Relaxed structures: Fd-3m ZnAl2O4(110) on Pm-3m BaSnO3(110)

1 cell of ZnAl2O4(110) on 2 of BaSnO3(110), with [1-10] along [1-10]; the film is strained by +2.3% and +2.3% in the plane and −1.2% along its normal. The learned potential PET-MAD placed the film on the substrate, for up to three pairs of terminations. DFT then relaxed up to 6 Å on each side of the interface, with the rest of the substrate held and the rest of the film rigid, and the same atoms of each slab alone.

The interface (28 Al, 14 Ba, 98 O, 14 Sn and 14 Zn atoms), relaxed in r2SCAN+rVV10:
168
Lattice="0 5.8312 0 -8.2465 0 0 0 0 53.76" pbc="T T F"
O -6.184 4.471 6.798
O -2.061 4.471 6.798
Ba -8.245 5.684 7.806
Ba -4.122 5.684 7.806
O -8.245 2.621 7.95
O -4.122 2.621 7.95
Sn -6.183 2.974 8.047
Sn -2.06 2.974 8.047
O -6.185 1.304 9.245
O -2.061 1.304 9.245
O -6.188 4.23 9.618
O -2.065 4.23 9.618
O -4.124 0.017 10.877
O -0.001 0.017 10.877
Ba -4.126 2.889 10.928
Ba -0.003 2.889 10.928
Sn -6.185 5.826 10.881
Sn -2.062 5.826 10.881
O -6.185 1.458 12.35
O -2.062 1.458 12.35
O -6.185 4.373 12.35
O -2.062 4.373 12.35
Ba -4.123 0 13.808
Ba 0 0 13.808
Sn -6.185 2.916 13.808
O -4.123 2.916 13.808
Sn -2.062 2.916 13.808
O 0 2.916 13.808
O -6.185 1.458 15.265
O -2.062 1.458 15.265
O -6.185 4.373 15.265
O -2.062 4.373 15.265
Sn -6.185 0 16.723
O -4.123 0 16.723
Sn -2.062 0 16.723
O 0 0 16.723
Ba -4.123 2.916 16.723
Ba 0 2.916 16.723
O -6.185 1.458 18.181
O -2.062 1.458 18.181
O -6.185 4.373 18.181
O -2.062 4.373 18.181
Ba -4.123 0 19.639
Ba 0 0 19.639
Sn -6.185 2.916 19.639
O -4.123 2.916 19.639
Sn -2.062 2.916 19.639
O 0 2.916 19.639
O -6.185 1.458 21.097
O -2.062 1.458 21.097
O -6.185 4.373 21.097
O -2.062 4.373 21.097
O -0.006 0.019 22.532
Ba -8.244 2.879 22.505
Ba -4.122 2.901 22.541
Sn -2.08 0.001 22.566
Sn -6.167 5.829 22.557
O -4.119 5.797 22.552
O -6.284 4.276 23.892
O -1.96 4.314 23.962
O -6.192 1.397 24.066
O -2.058 1.402 24.097
Ba -0.008 5.658 25.302
O -4.107 2.909 25.366
Sn -6.113 2.959 25.433
Sn -2.112 2.953 25.461
O -0.009 2.699 25.608
Ba -4.177 5.794 25.865
O -6.319 4.555 26.66
O -1.947 4.444 26.906
O -6.343 1.684 27.006
O -1.826 1.776 27.163
Al -8.098 2.048 27.321
Zn -7.087 4.847 28.399
O -3.849 0.385 28.499
O -0.083 0.617 28.468
Zn -5.023 1.962 28.518
Al -2.063 3.433 28.485
Al -2.03 0.546 28.587
O -0.079 3.26 28.578
O -3.873 3.463 28.606
O -2.077 4.887 29.668
O -1.838 1.964 29.765
Al -4.088 4.854 29.772
Al -8.19 1.958 29.959
O -6.272 1.951 30.036
O -6.004 4.874 30.001
O -4.196 0.323 31.272
Al -6.108 0.495 31.284
O -8.055 0.655 31.301
Zn -3.103 1.965 31.291
O -8.049 3.255 31.318
Al -6.109 3.416 31.29
O -4.202 3.591 31.303
Zn -0.941 4.864 31.284
O -6.245 1.955 32.538
O -6.002 4.874 32.539
Al -8.184 1.956 32.691
Al -4.062 4.873 32.693
O -1.88 1.959 32.844
O -2.121 4.87 32.845
O -3.937 0.34 34.1
Al -2 0.499 34.099
O -0.063 0.66 34.1
Zn -5.062 1.962 34.099
O -0.073 3.243 34.099
Al -2 3.414 34.1
O -3.927 3.585 34.099
Zn -7.186 4.867 34.1
O -1.879 1.959 35.355
O -2.121 4.871 35.354
Al -8.185 1.957 35.508
Al -4.061 4.872 35.507
O -6.244 1.954 35.661
O -6.003 4.875 35.66
O -4.197 0.327 36.914
Al -6.124 0.498 36.916
O -8.05 0.67 36.914
Zn -3.062 1.952 36.916
O -8.06 3.255 36.916
Al -6.124 3.414 36.915
O -4.186 3.575 36.916
Zn -0.939 4.878 36.915
O -6.245 1.955 38.17
O -6.002 4.874 38.171
Al -8.184 1.956 38.323
Al -4.062 4.873 38.324
O -1.88 1.959 38.476
O -2.121 4.87 38.477
O -3.937 0.34 39.732
Al -2 0.499 39.731
O -0.063 0.66 39.732
Zn -5.062 1.962 39.731
O -0.073 3.243 39.73
Al -2 3.414 39.732
O -3.927 3.585 39.73
Zn -7.186 4.867 39.731
O -1.879 1.959 40.987
O -2.121 4.871 40.986
Al -8.185 1.957 41.14
Al -4.061 4.872 41.139
O -6.244 1.954 41.293
O -6.003 4.875 41.292
O -4.196 0.312 42.546
O -8.052 0.639 42.516
Zn -3.165 1.956 42.482
O -8.051 3.276 42.515
O -4.197 3.599 42.543
Al -6.085 0.514 42.551
Al -6.085 3.399 42.552
Zn -0.98 4.874 42.557
Al -8.162 1.957 43.839
O -6.28 1.957 43.81
O -5.991 4.873 43.835
O -1.835 1.957 43.937
Al -4.114 4.874 44.147
O -2.076 4.875 44.269
Zn -7.363 4.872 45.097
Al -2.118 0.656 45.214
Al -2.117 3.259 45.211
O -3.882 0.459 45.295
O -0.146 0.615 45.275
O -0.149 3.301 45.27
O -3.882 3.457 45.293
Zn -5.128 1.958 45.712
Al -8.184 1.96 46.493
O -1.768 1.957 46.544
O -6.571 1.965 46.969

The strained slab of Fd-3m ZnAl2O4(110) alone (28 Al, 56 O and 14 Zn atoms), relaxed in r2SCAN+rVV10:
98
Lattice="0 5.8312 0 -8.2465 0 0 0 0 33.6" pbc="T T F"
O -6.578 1.924 6.756
Al -8.194 1.922 7.222
O -1.777 1.923 7.168
Zn -5.143 1.922 8.017
O -3.893 0.422 8.425
O -0.154 0.582 8.448
O -0.154 3.262 8.449
O -3.893 3.423 8.426
Al -2.131 0.622 8.5
Al -2.131 3.222 8.5
Zn -7.375 4.838 8.618
O -2.085 4.838 9.449
Al -4.122 4.838 9.573
O -1.845 1.922 9.774
Al -8.169 1.922 9.868
O -6.281 1.921 9.902
O -6.004 4.837 9.882
O -4.204 0.275 11.169
Al -6.093 0.478 11.166
O -8.057 0.607 11.197
Zn -3.171 1.922 11.235
O -8.056 3.237 11.198
Al -6.093 3.365 11.166
O -4.205 3.567 11.17
Zn -0.986 4.837 11.158
O -6.252 1.92 12.423
O -6.009 4.839 12.424
Al -8.192 1.921 12.575
Al -4.069 4.837 12.577
O -1.887 1.923 12.729
O -2.128 4.834 12.73
O -3.944 0.304 13.984
Al -2.007 0.463 13.984
O -0.07 0.624 13.984
Zn -5.069 1.927 13.984
O -0.081 3.207 13.983
Al -2.008 3.378 13.985
O -3.934 3.55 13.983
Zn -7.193 4.832 13.984
O -1.886 1.923 15.24
O -2.128 4.835 15.239
Al -8.193 1.922 15.393
Al -4.068 4.836 15.391
O -6.251 1.918 15.546
O -6.01 4.839 15.545
O -4.204 0.292 16.799
Al -6.131 0.463 16.8
O -8.058 0.634 16.799
Zn -3.07 1.916 16.8
O -8.068 3.22 16.8
Al -6.131 3.379 16.8
O -4.193 3.54 16.8
Zn -0.946 4.842 16.8
O -6.252 1.92 18.055
O -6.009 4.839 18.056
Al -8.192 1.921 18.207
Al -4.069 4.837 18.209
O -1.887 1.923 18.36
O -2.128 4.834 18.362
O -3.944 0.304 19.616
Al -2.007 0.463 19.616
O -0.07 0.624 19.616
Zn -5.069 1.927 19.616
O -0.081 3.207 19.615
Al -2.008 3.378 19.616
O -3.934 3.55 19.615
Zn -7.193 4.832 19.616
O -1.886 1.923 20.872
O -2.128 4.835 20.87
Al -8.193 1.922 21.025
Al -4.068 4.836 21.023
O -6.251 1.918 21.178
O -6.01 4.839 21.176
O -4.203 0.276 22.43
Al -6.092 0.478 22.436
O -8.06 0.603 22.401
Zn -3.172 1.92 22.367
O -8.058 3.24 22.4
Al -6.092 3.364 22.436
O -4.204 3.564 22.428
Zn -0.987 4.838 22.442
Al -8.169 1.921 23.724
O -6.287 1.921 23.695
O -5.998 4.838 23.72
O -1.842 1.921 23.822
Al -4.121 4.838 24.032
O -2.083 4.839 24.154
Zn -7.37 4.837 24.981
Al -2.125 0.621 25.098
Al -2.124 3.224 25.096
O -3.89 0.423 25.18
O -0.153 0.579 25.159
O -0.156 3.265 25.155
O -3.889 3.421 25.178
Zn -5.135 1.922 25.597
Al -8.192 1.924 26.377
O -1.775 1.921 26.429
O -6.578 1.929 26.854
